Relaxed point defects in CuAlHg2S4 (I-42m)

Each is one defect in a periodic cell, named by the atoms that it adds and removes. Nearby atoms may have rearranged, and its site needn't be the most stable one. Unless it was free, the lattice is the bulk crystal's, which may come from another functional.

One S vacancy (Al6Cu6Hg12S23, charge +2), relaxed in r2SCAN+rVV10:
47
Lattice="2.7541 -8.2622 -5.6949 2.7541 8.2622 -5.6949 8.2622 -2.7541 5.6949" pbc="T T T"
Hg 5.432 -2.769 -8.644
Hg 8.522 -0.371 -8.233
Hg 5.141 3.006 -8.23
S 4.143 -4.163 -6.861
S 6.773 -1.452 -6.885
S 4.092 1.249 -6.885
Al 5.959 -5.084 -6.04
Cu 8.248 -2.784 -5.694
Cu 2.806 -2.708 -5.657
Al 5.518 -0.011 -5.665
Cu 2.774 2.756 -5.729
Al 5.501 5.527 -5.651
Al 11.052 -0.003 -5.645
S 12.276 -4.169 -4.483
S 9.639 -1.352 -4.523
S 4.139 -1.323 -4.455
S 6.923 1.325 -4.53
S 4.146 4.137 -4.498
S 6.939 -4.115 -4.344
Hg 10.871 -2.775 -2.861
Hg 2.704 0.065 -2.864
Hg 5.603 2.73 -2.936
Hg 8.375 -5.613 -2.815
Hg 5.441 -2.673 -2.818
Hg 8.271 -0.015 -2.827
S 9.66 -9.584 -1.2
S 6.935 -6.903 -1.166
S 4.125 -4.087 -1.163
S 9.626 -4.148 -1.163
S 1.435 -1.368 -1.203
S 6.91 -1.4 -1.2
S 4.151 1.401 -1.212
S 9.647 1.399 -1.231
S 6.89 4.119 -1.238
Cu 10.666 5.148 -0.355
Cu 5.516 -5.509 -0.015
Al 8.267 -2.756 -0.011
Cu 5.559 0.009 -0.006
Al 8.237 2.726 -0.046
S 9.7 -6.894 1.208
S 6.886 -4.108 1.173
S 9.637 -1.378 1.161
S 4.119 -1.321 1.186
S 6.924 1.367 1.187
Hg 8.228 -5.449 2.823
Hg 5.554 -2.76 2.836
Hg 8.3 -0.043 2.811

One S vacancy (Al6Cu6Hg12S23, charge -2), loosely relaxed in r2SCAN+rVV10:
47
Lattice="2.7541 -8.2622 -5.6949 2.7541 8.2622 -5.6949 8.2622 -2.7541 5.6949" pbc="T T T"
Hg 7.208 0.172 -8.752
Hg 5.784 -2.502 -8.585
S 4.204 -3.869 -7.103
S 4.376 1.437 -6.822
S 6.936 -1.444 -6.566
Al 5.548 -5.154 -5.796
Cu 2.832 2.696 -5.675
Cu 8.213 2.69 -5.706
Cu 8.495 -2.767 -5.559
Al 5.491 -0.046 -5.567
S 4.172 4.173 -4.482
Hg 3.64 -5.906 -4.394
S 12.273 -4.164 -4.429
S 6.995 -4.073 -4.416
S 4.099 -1.385 -4.372
S 9.802 -1.344 -4.359
S 6.889 1.316 -4.365
Hg 8.253 -0.097 -2.753
Hg 2.739 0.051 -2.795
Hg 5.537 2.793 -2.816
Hg 8.064 -5.671 -2.719
Hg 5.38 -2.957 -2.744
Hg 11.189 -2.624 -2.599
S 9.677 -9.563 -1.201
S 6.778 -7.099 -1.185
S 3.967 -4.288 -1.231
S 9.568 -4.11 -1.223
S 1.417 -1.408 -1.159
S 9.647 1.376 -1.152
S 6.986 4.147 -1.217
S 6.831 -1.441 -1.144
S 4.04 1.519 -1.148
Cu 10.739 5.242 -0.214
Al 8.284 -8.205 0.045
Cu 10.995 -5.489 0.004
Al 2.86 -2.791 0.006
Al 8.227 -2.795 0.029
Cu 5.414 0.007 0.033
Al 8.25 2.727 0.018
S 9.599 -1.404 1.205
S 6.844 1.411 1.201
S 9.754 -7.014 1.272
S 6.891 -4.167 1.251
S 3.973 -1.289 1.265
Hg 5.474 -2.594 2.745
Hg 8.357 -5.614 2.834
Hg 8.321 0.114 2.832

One S vacancy (Al6Cu6Hg12S23, charge -1, atomic moments summing to 0.6 μB), relaxed in r2SCAN+rVV10:
47
Lattice="2.7541 -8.2622 -5.6949 2.7541 8.2622 -5.6949 8.2622 -2.7541 5.6949" pbc="T T T"
Hg 7.842 0.184 -8.668
Hg 5.634 -2.596 -8.56
S 4.145 -4.001 -6.975
S 4.399 1.495 -6.979
S 6.894 -1.373 -6.752
Cu 2.864 2.713 -5.762
Al 5.492 -5.277 -5.702
Al 5.476 0.027 -5.67
Cu 8.21 2.745 -5.703
Cu 8.338 -2.744 -5.619
S 4.137 4.164 -4.472
S 12.26 -4.152 -4.413
S 6.902 -4.074 -4.412
S 4.129 -1.337 -4.445
S 9.715 -1.343 -4.431
S 6.862 1.35 -4.422
Hg 3.583 -6.056 -4.044
Hg 8.204 -5.562 -2.753
Hg 2.747 0.03 -2.816
Hg 8.224 -0.044 -2.79
Hg 5.479 2.747 -2.809
Hg 5.351 -2.857 -2.734
Hg 11.09 -2.562 -2.646
S 9.661 -9.578 -1.207
S 6.876 -6.97 -1.158
S 3.973 -4.244 -1.235
S 9.611 -4.089 -1.185
S 1.413 -1.401 -1.16
S 9.628 1.393 -1.18
S 6.911 4.12 -1.192
S 6.848 -1.416 -1.149
S 4.01 1.463 -1.099
Cu 10.701 5.211 -0.243
Al 2.811 -2.799 0.014
Al 8.238 -2.765 0.032
Al 8.242 2.733 0.017
Al 8.3 -8.224 0.05
Cu 10.975 -5.502 0.061
Cu 5.442 -0.002 0.05
S 9.651 -1.384 1.168
S 6.855 1.404 1.215
S 9.783 -7.06 1.307
S 6.912 -4.151 1.251
S 4.017 -1.337 1.274
Hg 8.371 -5.62 2.821
Hg 5.476 -2.703 2.815
Hg 8.334 0.044 2.804

One Hg vacancy (Al6Cu6Hg11S24, charge -2), relaxed in r2SCAN+rVV10:
47
Lattice="2.7541 -8.2622 -5.6949 2.7541 8.2622 -5.6949 8.2622 -2.7541 5.6949" pbc="T T T"
Hg 5.523 -2.702 -8.535
S 4.167 -4.147 -6.927
S 6.887 -1.322 -6.888
S 4.354 1.503 -6.95
Al 5.467 -5.543 -5.666
Cu 8.274 -2.746 -5.7
Al 5.47 0.033 -5.711
Cu 2.829 2.718 -5.74
Cu 2.788 -8.187 -5.647
S 6.855 -4.137 -4.507
S 12.36 -4.124 -4.485
S 4.155 -1.383 -4.508
S 9.68 -1.363 -4.493
S 6.883 1.334 -4.463
S 4.144 4.173 -4.479
S 4.002 -6.668 -4.434
Hg 5.326 -8.078 -2.928
Hg 5.499 2.747 -2.861
Hg 8.239 -5.464 -2.818
Hg 5.312 -2.955 -2.787
Hg 11.186 -2.548 -2.761
Hg 2.745 -0.06 -2.848
Hg 8.259 -0.046 -2.812
S 9.604 -9.614 -1.219
S 6.89 -6.911 -1.205
S 3.926 -4.261 -1.245
S 9.659 -4.074 -1.23
S 6.864 -1.464 -1.22
S 1.372 -1.405 -1.176
S 4.098 1.389 -1.205
S 9.634 1.398 -1.198
S 6.918 4.104 -1.214
Al 8.292 -8.21 0.029
Cu 10.971 -5.561 0.017
Cu 5.457 -5.472 -0.03
Al 2.799 -2.781 -0.026
Al 8.252 -2.783 -0.004
Cu 5.5 -0.025 0.002
Al 8.278 2.755 0.004
S 6.931 -4.156 1.222
S 4.063 -1.371 1.236
S 9.638 -1.408 1.178
S 6.892 1.408 1.2
S 9.76 -7.076 1.254
Hg 8.462 -5.674 2.783
Hg 5.523 -2.739 2.803
Hg 8.275 -0.015 2.833

One Hg vacancy (Al6Cu6Hg11S24, charge -1, atomic moments summing to 0.8 μB), relaxed in r2SCAN+rVV10:
47
Lattice="2.7541 -8.2622 -5.6949 2.7541 8.2622 -5.6949 8.2622 -2.7541 5.6949" pbc="T T T"
Hg 5.524 -2.688 -8.55
S 4.174 -4.133 -6.924
S 6.889 -1.321 -6.887
S 4.348 1.5 -6.93
Cu 2.793 -8.204 -5.656
Al 5.469 -5.54 -5.673
Cu 8.274 -2.744 -5.696
Al 5.477 0.024 -5.7
Cu 2.816 2.716 -5.742
S 3.999 -6.682 -4.454
S 6.847 -4.134 -4.506
S 12.35 -4.119 -4.494
S 4.167 -1.392 -4.499
S 9.69 -1.363 -4.496
S 6.883 1.335 -4.463
S 4.14 4.167 -4.477
Hg 5.311 -8.057 -2.909
Hg 2.746 -0.057 -2.856
Hg 8.253 -5.462 -2.839
Hg 5.316 -2.98 -2.769
Hg 11.197 -2.537 -2.759
Hg 8.255 -0.066 -2.824
Hg 5.499 2.749 -2.846
S 9.6 -9.621 -1.225
S 6.902 -6.908 -1.209
S 3.935 -4.262 -1.215
S 9.663 -4.068 -1.233
S 6.856 -1.463 -1.221
S 1.375 -1.415 -1.181
S 4.097 1.386 -1.204
S 9.626 1.396 -1.205
S 6.915 4.11 -1.212
Al 8.296 -8.215 0.021
Cu 5.477 -5.477 -0.016
Cu 10.964 -5.543 0.013
Al 2.794 -2.777 -0.008
Al 8.254 -2.773 -0.011
Cu 5.492 -0.028 0.003
Al 8.271 2.754 -0.003
S 9.767 -7.065 1.238
S 6.941 -4.148 1.219
S 4.054 -1.357 1.241
S 9.633 -1.406 1.18
S 6.895 1.397 1.193
Hg 8.455 -5.696 2.79
Hg 5.509 -2.742 2.789
Hg 8.278 -0.004 2.847

One interstitial S atom (Al6Cu6Hg12S25, charge -2), loosely relaxed in r2SCAN+rVV10:
49
Lattice="2.7541 -8.2622 -5.6949 2.7541 8.2622 -5.6949 8.2622 -2.7541 5.6949" pbc="T T T"
Hg 8.233 -0.166 -8.659
Hg 5.523 -2.992 -8.618
S 6.795 -1.398 -6.97
S 4.155 1.271 -7.03
S 4.063 -4.134 -6.898
Cu 7.943 2.511 -5.839
Al 5.448 -5.428 -5.686
Cu 8.117 -2.75 -5.693
Al 5.448 -0.071 -5.75
Al 10.935 -0.024 -5.745
Cu 3.308 2.695 -5.591
S 4.144 -6.836 -4.484
S 12.483 -4.246 -4.539
S 9.649 -1.43 -4.511
S 3.974 -1.254 -4.525
S 6.812 1.123 -4.472
S 6.667 -4.005 -4.428
S 4.514 4.117 -4.324
Hg 2.641 -5.438 -2.983
Hg 11.047 -2.972 -2.959
Hg 2.829 0.69 -3.044
Hg 8.009 -5.392 -2.812
Hg 5.331 -2.459 -2.774
Hg 8.356 5.235 -2.789
Hg 8.733 -0.054 -2.696
Hg 6.036 2.704 -2.704
S 9.146 2.237 -2.075
S 6.784 -7.004 -1.268
S 4.028 -4.134 -1.339
S 9.517 -4.065 -1.254
S 6.962 -1.259 -1.259
S 9.597 -9.61 -1.189
S 4.136 1.536 -1.189
S 1.645 -1.306 -1.026
S 6.905 4.185 -0.935
Cu 10.934 -5.451 -0.056
Al 7.99 -2.888 -0.06
Cu 0.023 0.008 -0.014
Cu 5.522 0.047 -0.012
Al 2.903 -2.743 0.065
Al 8.453 2.409 0.082
S 9.493 0.399 0.588
S 6.514 -4.266 0.867
S 9.505 -6.853 1.107
S 4.291 -1.411 1.245
S 6.637 1.57 1.247
S 8.858 -2.589 1.962
Hg 8.117 -0.003 2.729
Hg 8.667 -5.234 2.876

One interstitial S atom (Al6Cu6Hg12S25, charge -1, atomic moments summing to 0.7 μB), loosely relaxed in r2SCAN+rVV10:
49
Lattice="2.7541 -8.2622 -5.6949 2.7541 8.2622 -5.6949 8.2622 -2.7541 5.6949" pbc="T T T"
Hg 5.516 -2.905 -8.612
Hg 8.263 -0.142 -8.634
S 6.815 -1.4 -6.954
S 4.155 1.274 -7.009
S 4.075 -4.147 -6.925
Al 5.458 -0.069 -5.757
Cu 8.038 2.57 -5.764
Al 5.431 -5.482 -5.701
Cu 8.123 -2.772 -5.687
Al 10.932 -0.053 -5.706
Cu 3.305 2.772 -5.642
S 4.011 -1.338 -4.559
S 4.135 -6.892 -4.502
S 12.446 -4.232 -4.536
S 6.686 -4.07 -4.454
S 9.617 -1.449 -4.496
S 6.802 1.161 -4.483
S 4.462 4.152 -4.326
Hg 2.709 -5.486 -2.95
Hg 3 0.426 -3.027
Hg 11.035 -2.93 -2.936
Hg 8.011 -5.381 -2.752
Hg 5.364 -2.591 -2.793
Hg 8.345 5.293 -2.757
Hg 8.546 -0.103 -2.749
Hg 5.984 2.727 -2.74
S 9.236 2.119 -1.99
S 4.057 -4.161 -1.271
S 9.573 -9.632 -1.158
S 6.795 -7.005 -1.227
S 9.521 -4.04 -1.206
S 1.601 -1.331 -1.154
S 6.876 -1.294 -1.233
S 4.147 1.52 -1.185
S 6.888 4.148 -0.955
Cu 10.906 -5.501 -0.061
Al 8.042 -2.804 -0.012
Al 2.852 -2.743 0.026
Cu 5.483 0.063 0.032
Al 8.364 2.495 0.072
S 9.46 0.439 0.328
S 6.655 -4.272 0.995
S 9.547 -6.923 1.139
S 4.252 -1.444 1.231
S 6.648 1.546 1.306
S 8.92 -2.19 1.941
Hg 8.609 -5.123 2.678
Hg 8.101 0.11 2.777
Cu 8.286 -2.792 5.642

One interstitial Hg atom (Al6Cu6Hg13S24, charge +2), loosely relaxed in r2SCAN+rVV10:
49
Lattice="2.7541 -8.2622 -5.6949 2.7541 8.2622 -5.6949 8.2622 -2.7541 5.6949" pbc="T T T"
Hg 5.642 -2.539 -8.805
Hg 8.24 -0.122 -8.579
S 4.182 1.375 -6.982
S 6.827 -1.382 -6.901
S 4.516 -3.948 -6.825
Cu 2.822 -2.808 -5.673
Cu 8.27 -2.715 -5.725
Al 5.488 0.03 -5.724
Cu 8.201 2.761 -5.745
Al 5.687 -5.484 -5.605
Al 10.864 -0.04 -5.615
S 12.344 -4.035 -4.56
S 4.145 4.158 -4.597
S 4.218 -6.847 -4.55
S 4.154 -1.332 -4.487
S 6.823 1.404 -4.524
S 7.035 -4.138 -4.424
S 9.52 -1.344 -4.406
Hg 2.843 -5.526 -2.872
Hg 5.553 -2.74 -2.913
Hg 10.982 -2.69 -2.878
Hg 5.495 2.844 -2.909
Hg 8.139 0.115 -2.824
Hg 8.099 -5.504 -2.606
Hg 2.973 -0.129 -2.633
Hg 11.028 -8.198 -1.429
S 6.906 4.29 -1.356
S 9.752 -4.218 -1.268
S 4.134 -4.063 -1.266
S 9.309 -9.749 -1.232
S 6.775 -6.994 -1.185
S 6.964 -1.45 -1.19
S 1.331 -1.361 -1.224
S 4.219 1.471 -1.22
S 9.609 1.469 -1.246
Al 8.267 2.953 -0.171
Cu 10.99 -10.911 -0.06
Al 8.358 -2.885 -0.119
Al 2.743 -2.728 -0.091
Cu 11.033 0.005 -0.097
Cu 5.609 0.049 -0.047
S 6.99 -4.219 1.08
S 9.875 -1.681 1.099
S 4.101 -1.312 1.067
S 6.786 1.729 1.082
S 9.618 -6.978 1.157
Hg 8.382 0.071 1.384
Hg 5.44 -2.89 2.455
Hg 8.349 -5.521 2.794

One interstitial Hg atom (Al6Cu6Hg13S24, charge +1, atomic moments summing to 0.7 μB), loosely relaxed in r2SCAN+rVV10:
49
Lattice="2.7541 -8.2622 -5.6949 2.7541 8.2622 -5.6949 8.2622 -2.7541 5.6949" pbc="T T T"
Hg 5.51 -2.752 -8.681
Hg 8.204 -0.122 -8.527
S 4.221 1.379 -7.009
S 6.825 -1.39 -6.89
S 4.531 -3.86 -6.591
Cu 2.771 -8.231 -5.66
Cu 8.263 -2.739 -5.7
Al 5.497 0.027 -5.715
Al 5.722 -5.481 -5.575
Cu 2.776 -2.718 -5.596
Al 10.867 -0.037 -5.576
S 4.155 4.165 -4.582
S 4.248 -6.855 -4.533
S 12.345 -4.126 -4.498
S 6.851 1.418 -4.544
S 7.092 -4.192 -4.363
S 4.146 -1.251 -4.423
S 9.508 -1.342 -4.379
Hg 5.539 -2.774 -3.003
Hg 2.883 -5.512 -2.885
Hg 10.987 -2.697 -2.864
Hg 5.548 2.849 -2.896
Hg 8.112 0.113 -2.807
Hg 8.351 -5.773 -2.749
Hg 2.691 0.054 -2.745
Hg 11.017 -8.126 -1.519
S 6.917 4.33 -1.385
S 9.721 -4.262 -1.31
S 4.145 -4.044 -1.261
S 4.128 1.475 -1.304
S 9.6 1.487 -1.265
S 6.838 -6.974 -1.192
S 6.92 -1.477 -1.244
S 1.333 -1.375 -1.216
S 9.352 -9.804 -1.037
Al 8.313 -2.908 -0.19
Cu 5.492 -0.028 -0.177
Al 8.243 2.965 -0.19
Cu 5.484 -5.488 -0.067
Al 2.756 -2.722 -0.075
Cu 11.069 0.066 -0.146
S 6.703 1.655 0.824
S 9.911 -1.706 0.85
S 6.953 -4.16 1.102
S 4.085 -1.301 1.095
S 9.618 -6.961 1.19
Hg 8.483 0.13 1.523
Hg 5.573 -2.686 2.559
Hg 8.316 -5.506 2.782

One interstitial Al atom (Al7Cu6Hg12S24, charge +3), relaxed in r2SCAN+rVV10:
49
Lattice="2.7541 -8.2622 -5.6949 2.7541 8.2622 -5.6949 8.2622 -2.7541 5.6949" pbc="T T T"
Hg 5.594 -2.663 -8.606
Hg 8.222 -0.102 -8.594
Hg 5.566 2.639 -8.476
S 4.316 -4.05 -6.858
S 6.842 -1.335 -6.855
S 4.086 1.378 -6.904
Cu 8.263 -2.691 -5.687
Al 11.03 -0.065 -5.692
Al 5.469 0.047 -5.724
Cu 8.257 2.688 -5.72
Al 5.548 -5.514 -5.646
S 4.005 -1.26 -4.553
S 4.17 -6.875 -4.508
S 6.928 -4.109 -4.485
S 12.411 -4.08 -4.488
S 9.721 -1.443 -4.471
S 6.743 1.465 -4.512
S 4.116 4.161 -4.548
Hg 8.274 0.071 -3.232
Hg 5.176 -2.913 -3.113
Hg 11.03 -2.831 -2.787
Hg 5.459 2.899 -2.843
Hg 7.873 -5.369 -2.617
Hg 3.06 -0.124 -2.572
S 9.563 -9.714 -1.238
S 6.832 -7.049 -1.169
S 9.628 -4.223 -1.217
S 4.173 -4.105 -1.206
S 1.357 -1.389 -1.196
S 7.022 -1.415 -1.235
S 9.508 1.427 -1.238
S 6.871 4.205 -1.219
S 4.231 1.472 -1.139
Cu 11.019 -10.971 -0.01
Cu 11.018 -5.587 -0.011
Al 8.267 -2.92 0.004
Al 2.756 -2.768 -0.027
Cu 5.544 -0.001 0.024
Al 8.265 0.005 0.005
Cu 10.992 0.008 -0.009
Al 8.255 2.941 -0.007
S 4.121 -1.398 1.15
S 9.713 -7.041 1.178
S 6.886 -4.224 1.202
S 9.513 -1.408 1.24
S 7.023 1.423 1.246
Hg 8.62 -5.381 2.625
Hg 5.486 -2.791 2.746
Hg 8.274 0.082 3.256

S in place of one Cu atom (Al6Cu5Hg12S25, charge +1), relaxed in r2SCAN+rVV10:
48
Lattice="2.7541 -8.2622 -5.6949 2.7541 8.2622 -5.6949 8.2622 -2.7541 5.6949" pbc="T T T"
Hg 5.53 -2.684 -8.679
Hg 8.341 -0.261 -8.465
Hg 5.2 2.876 -8.348
S 4.174 -4.072 -6.952
S 6.814 -1.402 -6.885
S 4.067 1.245 -6.875
S 3.046 -7.562 -6.141
Al 5.552 -5.441 -5.815
Cu 8.255 -2.735 -5.688
Al 5.504 -0.014 -5.663
Al 5.633 5.34 -5.65
Cu 8.293 2.674 -5.623
Al 10.901 0.107 -5.538
S 4.085 -6.706 -4.571
S 6.878 -4.156 -4.517
S 12.279 -4.221 -4.523
S 4.149 -1.399 -4.509
S 4.161 4.075 -4.498
S 9.63 -1.367 -4.44
S 6.871 1.306 -4.445
Hg 10.986 -2.908 -2.871
Hg 5.462 -2.807 -2.878
Hg 2.784 -0.025 -2.871
Hg 8.239 -5.508 -2.842
Hg 8.219 -0.06 -2.769
Hg 5.547 2.77 -2.832
Hg 10.966 2.811 -2.691
Hg 8.383 5.494 -2.729
S 9.585 -9.187 -1.278
S 6.844 -6.921 -1.221
S 4.203 -4.262 -1.204
S 9.57 -4.161 -1.172
S 1.653 -1.592 -1.227
S 6.844 -1.48 -1.189
S 4.115 1.384 -1.238
S 9.582 1.35 -1.161
S 6.905 4.152 -1.198
Cu 11.012 -5.516 -0.005
Al 8.219 -2.797 0.022
Cu 5.447 -0.07 -0.047
Cu 10.992 -0.052 0.017
Al 8.185 2.71 0.007
S 6.764 1.367 1.133
S 4.173 -1.46 1.239
S 9.606 -1.465 1.216
S 9.598 -6.828 1.265
S 6.89 -4.149 1.27
Hg 8.477 0.297 2.596

S in place of one Hg atom (Al6Cu6Hg11S25, charge +2), relaxed in r2SCAN+rVV10:
48
Lattice="2.7541 -8.2622 -5.6949 2.7541 8.2622 -5.6949 8.2622 -2.7541 5.6949" pbc="T T T"
Hg 5.487 -2.647 -8.619
Hg 8.362 -0.197 -8.33
S 4.146 -4.08 -6.976
S 6.796 -1.376 -6.831
S 4.21 1.451 -6.745
Al 5.523 -5.377 -5.772
Al 11.01 -0.126 -5.779
Cu 2.771 -2.695 -5.726
Cu 8.271 2.692 -5.656
Cu 2.741 2.765 -5.668
Cu 8.246 -2.764 -5.645
Al 5.471 0.003 -5.598
Al 5.524 5.49 -5.626
S 4.008 -6.737 -4.596
S 12.332 -4.079 -4.513
S 9.706 -1.408 -4.468
S 6.81 -4.093 -4.441
S 4.159 -1.417 -4.418
S 6.885 1.321 -4.418
S 4.123 4.163 -4.449
S 2.746 -5.5 -3.503
Hg 8.311 -5.439 -2.904
Hg 2.787 0.041 -2.884
Hg 8.221 5.415 -2.945
Hg 8.235 -0.126 -2.84
Hg 5.499 2.74 -2.828
Hg 5.327 -2.923 -2.682
Hg 11.221 -2.598 -2.724
Hg 10.918 2.886 -2.676
S 9.616 -9.693 -1.313
S 6.973 -6.89 -1.183
S 9.65 -4.099 -1.233
S 1.467 -1.371 -1.172
S 6.867 -1.44 -1.187
S 4.07 1.41 -1.159
S 9.584 1.375 -1.19
S 6.874 4.14 -1.208
S 4.061 -4.229 -1.026
Al 8.285 -2.759 -0.033
Cu 5.516 0.015 -0.014
Al 8.24 2.784 -0.006
S 9.77 -7.017 1.071
S 6.968 -4.185 1.176
S 9.607 -1.396 1.192
S 4.096 -1.31 1.225
S 6.892 1.408 1.177
Hg 8.251 0.036 2.829
Cu 8.278 -2.762 5.653

S in place of one Hg atom (Al6Cu6Hg11S25, charge +1, atomic moments summing to 0.8 μB), loosely relaxed in r2SCAN+rVV10:
48
Lattice="2.7541 -8.2622 -5.6949 2.7541 8.2622 -5.6949 8.2622 -2.7541 5.6949" pbc="T T T"
Hg 5.486 -2.649 -8.599
Hg 8.319 -0.151 -8.364
S 4.151 -4.09 -6.974
S 6.809 -1.37 -6.827
S 4.236 1.45 -6.736
Al 5.524 -5.393 -5.767
Al 11.001 -0.106 -5.771
Cu 2.754 2.762 -5.653
Cu 8.249 -2.76 -5.648
Al 5.469 -0.002 -5.592
Cu 8.259 2.677 -5.638
Al 5.534 5.484 -5.625
S 4.009 -6.753 -4.631
S 12.34 -4.085 -4.512
S 9.703 -1.401 -4.467
S 6.811 -4.099 -4.448
S 4.159 -1.427 -4.42
S 6.892 1.298 -4.396
S 4.128 4.173 -4.433
S 2.735 -5.497 -3.553
Hg 8.299 -5.43 -2.882
Hg 2.803 0.045 -2.89
Hg 8.207 5.432 -2.942
Hg 8.245 -0.137 -2.805
Hg 5.511 2.741 -2.836
Hg 5.299 -2.953 -2.691
Hg 11.242 -2.563 -2.73
Hg 10.937 2.884 -2.684
S 9.6 -9.684 -1.307
S 6.952 -6.886 -1.192
S 9.653 -4.065 -1.248
S 6.852 -1.461 -1.181
S 1.486 -1.389 -1.187
S 4.084 1.408 -1.166
S 9.601 1.375 -1.183
S 6.879 4.128 -1.201
S 4.056 -4.233 -1.011
Cu 11.033 -5.432 -0.055
Al 8.28 -2.763 -0.019
Cu 5.525 0.011 -0.012
Al 8.248 2.776 0.004
S 9.756 -6.992 1.035
S 6.963 -4.192 1.189
S 9.602 -1.397 1.206
S 4.083 -1.299 1.227
S 6.886 1.416 1.189
Hg 8.242 0.028 2.833
Cu 8.276 -2.786 5.624

S in place of one Al atom (Al5Cu6Hg12S25, charge +1), loosely relaxed in r2SCAN+rVV10:
48
Lattice="2.7541 -8.2622 -5.6949 2.7541 8.2622 -5.6949 8.2622 -2.7541 5.6949" pbc="T T T"
Hg 8.215 -0.101 -8.561
Hg 5.678 -2.71 -8.47
S 4.168 -4.146 -6.909
S 7.139 -1.541 -6.893
S 3.985 1.284 -6.742
Al 5.501 -5.509 -5.7
Cu 8.421 -2.871 -5.662
S 5.092 -0.053 -5.661
Al 11.032 -0.045 -5.684
Cu 2.76 8.221 -5.672
Cu 2.724 2.804 -5.61
S 4.159 -6.9 -4.493
S 6.871 -4.15 -4.499
S 3.859 -1.357 -4.54
S 7.06 1.544 -4.539
S 4.206 4.131 -4.511
S 12.444 -4.191 -4.422
S 9.663 -1.343 -4.446
Hg 8.162 -5.602 -2.867
Hg 2.869 -5.474 -2.855
Hg 10.896 -2.892 -2.926
Hg 5.544 -2.679 -2.949
Hg 8.186 0.123 -2.884
Hg 5.635 2.711 -2.892
Hg 10.967 2.789 -2.857
Hg 2.569 0.176 -2.726
S 4.16 -4.077 -1.256
S 6.903 -1.371 -1.261
S 9.65 -9.651 -1.181
S 6.914 -6.966 -1.2
S 9.557 -4.149 -1.226
S 1.389 -1.426 -1.195
S 4.14 1.44 -1.227
S 9.659 1.382 -1.197
S 7.006 4.058 -1.2
Cu 10.907 -5.61 -0.057
Cu 5.632 -5.388 -0.05
Cu 5.53 0.035 -0.05
Al 2.784 -2.758 -0.008
Al 8.253 -2.729 -0.036
Al 8.339 2.735 0.031
S 4.163 -1.375 1.137
S 6.928 -4.032 1.227
S 9.557 -1.352 1.204
S 6.902 1.412 1.184
S 9.597 -6.952 1.272
Hg 5.449 -2.681 2.861
Hg 8.175 0.073 2.888

Cu in place of one S atom (Al6Cu7Hg12S23, charge +1), relaxed in r2SCAN+rVV10:
48
Lattice="2.7541 -8.2622 -5.6949 2.7541 8.2622 -5.6949 8.2622 -2.7541 5.6949" pbc="T T T"
Hg 5.497 -2.645 -8.562
Hg 8.167 0.147 -8.39
S 4.409 1.512 -7.08
S 4.099 -4.062 -6.866
S 6.846 -1.353 -6.842
Cu 2.89 2.753 -5.823
Al 5.576 -5.258 -5.711
Al 5.46 0.063 -5.712
Cu 8.146 2.844 -5.679
Al 5.495 5.483 -5.669
Cu 8.232 -2.701 -5.592
S 4.157 -1.338 -4.492
S 6.859 1.351 -4.458
S 4.091 4.169 -4.452
S 12.223 -4.106 -4.392
S 9.663 -1.321 -4.45
S 6.843 -4.05 -4.346
Hg 3.326 -6.321 -3.787
Hg 2.686 -0.021 -2.967
Hg 10.968 2.633 -2.967
Hg 5.593 2.834 -2.885
Hg 8.315 -5.493 -2.807
Hg 8.227 -0.008 -2.79
Hg 8.21 5.554 -2.764
Hg 5.313 -2.776 -2.669
Hg 10.971 -2.556 -2.625
S 9.623 -9.53 -1.194
S 3.908 -4.194 -1.242
S 6.843 -1.368 -1.162
S 9.635 1.445 -1.184
S 6.907 -6.812 -1.105
S 9.595 -4.081 -1.126
S 1.407 -1.267 -1.085
S 3.956 1.399 -1.083
S 6.82 4.134 -1.135
Cu 10.739 5.372 -0.095
Al 8.218 -2.709 0.031
Al 8.229 2.763 0.028
Al 8.28 -8.197 0.082
Cu 10.946 -5.499 0.111
Cu 5.479 0.014 0.062
Cu 2.249 0.507 0.364
S 9.661 -1.321 1.121
S 6.876 1.396 1.227
S 6.847 -4.054 1.265
S 4.002 -1.309 1.278
S 9.783 -7.051 1.355
Hg 8.356 0.021 2.821

Cu in place of one S atom (Al6Cu7Hg12S23, charge +3), relaxed in r2SCAN+rVV10:
48
Lattice="2.7541 -8.2622 -5.6949 2.7541 8.2622 -5.6949 8.2622 -2.7541 5.6949" pbc="T T T"
Hg 5.59 -2.524 -8.826
Hg 8.507 -0.394 -8.188
Hg 5.169 3.023 -8.181
S 4.344 -4.042 -6.884
S 4.126 1.206 -6.905
S 6.777 -1.526 -6.846
Al 6.066 -5.063 -5.973
Cu 2.819 2.713 -5.757
Cu 8.191 -2.923 -5.662
Cu 8.246 2.729 -5.685
Cu 2.82 -2.707 -5.612
Al 5.515 -0.053 -5.648
Al 10.931 -0.07 -5.574
Al 5.518 5.518 -5.634
S 12.213 -4.119 -4.503
S 9.528 -1.423 -4.481
S 6.898 1.307 -4.513
S 4.149 4.12 -4.511
S 4.161 -1.359 -4.403
S 6.977 -4.184 -4.208
Hg 8.18 5.368 -2.99
Hg 5.563 2.704 -2.926
Hg 10.824 -2.752 -2.823
Hg 5.502 -2.672 -2.774
Hg 8.229 -0.002 -2.798
Hg 2.799 0.063 -2.811
Hg 8.421 -5.702 -2.695
Hg 10.935 2.979 -2.683
S 9.547 -9.595 -1.196
S 4.194 1.395 -1.157
S 9.656 1.366 -1.209
S 6.895 4.102 -1.238
S 6.892 -6.934 -1.125
S 9.662 -4.177 -1.128
S 4.148 -4.084 -1.138
S 6.934 -1.412 -1.134
S 1.471 -1.295 -1.118
Cu 10.88 -7.947 -0.501
Cu 10.662 5.205 -0.336
Al 8.294 -2.79 0.009
Cu 5.567 -0.011 0.028
Al 8.244 2.707 -0.045
S 9.633 -6.954 1.25
S 6.93 -4.18 1.173
S 9.725 -1.451 1.157
S 4.102 -1.301 1.216
S 6.904 1.383 1.197
Hg 8.387 -0.037 2.627
